Relaxed surfaces of TmMg7 (Cmcm)

Miller indices refer to the conventional cell with roughly a = 6.5 Å, b = 22.3 Å, c = 5.2 Å. A slab's termination, or an adsorbate's site, needn't be the most stable one. Unless it was free, the lattice is the bulk crystal's, which may come from another functional.

A (010) slab (14 Mg and 2 Tm atoms), relaxed in RPBE:
16
Lattice="5.248 0 0 0 6.609 0 0 0 24.8884" pbc="T T F"
Mg 3.936 0 7.724
Mg 3.936 3.305 7.815
Mg 1.312 1.687 8.558
Mg 1.312 4.922 8.558
Mg 3.936 1.662 10.495
Mg 3.936 4.947 10.495
Mg 1.312 0 11.316
Tm 1.312 3.305 11.574
Tm 3.936 0 13.315
Mg 3.936 3.305 13.573
Mg 1.312 1.642 14.393
Mg 1.312 4.967 14.393
Mg 3.936 1.617 16.33
Mg 3.936 4.992 16.33
Mg 1.312 0 17.073
Mg 1.312 3.305 17.164

A (010) slab with H added as an adsorbate (1 H, 14 Mg and 2 Tm atoms), relaxed in RPBE with the first 10 atoms held:
17
Lattice="5.248 0 0 0 6.609 0 0 0 24.8884" pbc="T T F"
Mg 3.936 0 6.474
Mg 3.936 3.305 6.565
Mg 1.312 1.687 7.308
Mg 1.312 4.922 7.308
Mg 3.936 1.662 9.245
Mg 3.936 4.947 9.245
Mg 1.312 0 10.066
Tm 1.312 3.305 10.324
Tm 3.936 0 12.065
Mg 3.936 3.305 12.323
Mg 1.325 1.65 13.149
Mg 1.325 4.959 13.149
Mg 4.1 1.608 15.083
Mg 4.1 5.001 15.083
Mg 1.452 0 15.781
Mg 1.584 3.305 15.852
H 3.589 3.305 16.045

A (010) slab with H added as an adsorbate (1 H, 14 Mg and 2 Tm atoms), relaxed in RPBE with the first 10 atoms held:
17
Lattice="5.248 0 0 0 6.609 0 0 0 24.8884" pbc="T T F"
Mg 3.936 0 6.474
Mg 3.936 3.305 6.565
Mg 1.312 1.687 7.308
Mg 1.312 4.922 7.308
Mg 3.936 1.662 9.245
Mg 3.936 4.947 9.245
Mg 1.312 0 10.066
Tm 1.312 3.305 10.324
Tm 3.936 0 12.065
Mg 3.936 3.305 12.323
Mg 1.296 1.628 13.161
Mg 1.296 4.981 13.161
Mg 3.879 1.604 15.127
Mg 3.879 5.005 15.127
Mg 1.151 0 15.796
Mg 1.282 3.305 15.875
H 4.473 0 16.256

A (010) slab with H added as an adsorbate (1 H, 14 Mg and 2 Tm atoms), relaxed in RPBE with the first 10 atoms held:
17
Lattice="5.248 0 0 0 6.609 0 0 0 24.8884" pbc="T T F"
Mg 3.936 0 6.474
Mg 3.936 3.305 6.565
Mg 1.312 1.687 7.308
Mg 1.312 4.922 7.308
Mg 3.936 1.662 9.245
Mg 3.936 4.947 9.245
Mg 1.312 0 10.066
Tm 1.312 3.305 10.324
Tm 3.936 0 12.065
Mg 3.936 3.305 12.323
Mg 1.312 1.651 13.167
Mg 1.312 4.958 13.167
Mg 3.936 1.603 15.07
Mg 3.936 5.006 15.07
Mg 1.312 0 15.803
Mg 1.312 3.305 15.891
H 3.936 3.305 16.068

A (010) slab with H added as an adsorbate (1 H, 14 Mg and 2 Tm atoms), relaxed in RPBE with the first 10 atoms held:
17
Lattice="5.248 0 0 0 6.609 0 0 0 24.8884" pbc="T T F"
Mg 3.936 0 6.474
Mg 3.936 3.305 6.565
Mg 1.312 1.687 7.308
Mg 1.312 4.922 7.308
Mg 3.936 1.662 9.245
Mg 3.936 4.947 9.245
Mg 1.312 0 10.066
Tm 1.312 3.305 10.324
Tm 3.936 0 12.065
Mg 3.936 3.305 12.323
Mg 1.312 1.643 13.175
Mg 1.312 4.966 13.175
Mg 3.936 1.671 15.005
Mg 3.936 4.938 15.005
Mg 1.312 0 15.865
Mg 1.312 3.305 15.899
H 1.312 0 17.63
